Relaxed structures: P42/mnm MoO2(001) on Fm-3m TiC(100)

2 cells of MoO2(001) on 5 of TiC(100), with [1-10] along [01-3]; the film is strained by −1.5% and −1.5% in the plane and +1.9% along its normal. The learned potential PET-MAD placed the film on the substrate, for up to three pairs of terminations. DFT then relaxed up to 6 Å on each side of the interface, with the rest of the substrate held and the rest of the film rigid, and the same atoms of each slab alone.

The strained slab of P42/mnm MoO2(001) alone (18 Mo and 36 O atoms), relaxed in r2SCAN+rVV10:
54
Lattice="3.0589 6.1178 0 -6.1178 3.0589 0 0 0 25.6" pbc="T T F"
O -0.664 2.944 7.258
O -3.942 4.581 7.257
O 0.647 6.111 7.257
O -2.193 7.534 7.257
Mo -2.303 3.763 7.523
Mo 2.285 5.292 7.523
O -0.105 0.514 8.702
Mo 0.756 2.234 8.687
O -2.971 2.424 8.701
O 1.617 3.953 8.702
O -1.634 5.102 8.702
Mo -0.773 6.822 8.687
O -0.581 2.902 9.986
O -4.026 4.621 9.986
O 0.562 6.151 9.985
O -2.11 7.49 9.986
Mo -2.303 3.763 10.07
Mo 2.286 5.292 10.07
Mo 0.756 2.233 11.248
Mo -0.773 6.822 11.248
O -0.105 0.515 11.414
O -2.972 2.422 11.413
O 1.616 3.951 11.413
O -1.634 5.104 11.414
O -0.565 2.895 12.755
Mo -2.302 3.763 12.757
O -4.042 4.63 12.756
Mo 2.286 5.292 12.757
O 0.546 6.16 12.756
O -2.094 7.484 12.755
O -0.122 0.484 14.171
O -2.955 2.449 14.171
O 1.634 3.979 14.171
O -1.652 5.072 14.171
Mo 0.756 2.232 14.346
Mo -0.773 6.82 14.346
O -0.576 2.898 15.618
Mo -2.302 3.76 15.611
O -4.033 4.62 15.618
Mo 2.286 5.29 15.611
O 0.556 6.149 15.618
O -2.105 7.487 15.618
O -0.101 0.524 16.904
O -2.974 2.408 16.903
O 1.615 3.937 16.903
O -1.631 5.112 16.904
Mo 0.758 2.231 16.974
Mo -0.771 6.82 16.974
Mo -2.304 3.76 18.08
Mo 2.285 5.289 18.08
O -0.658 2.942 18.351
O -3.951 4.583 18.352
O 0.638 6.113 18.352
O -2.187 7.531 18.351
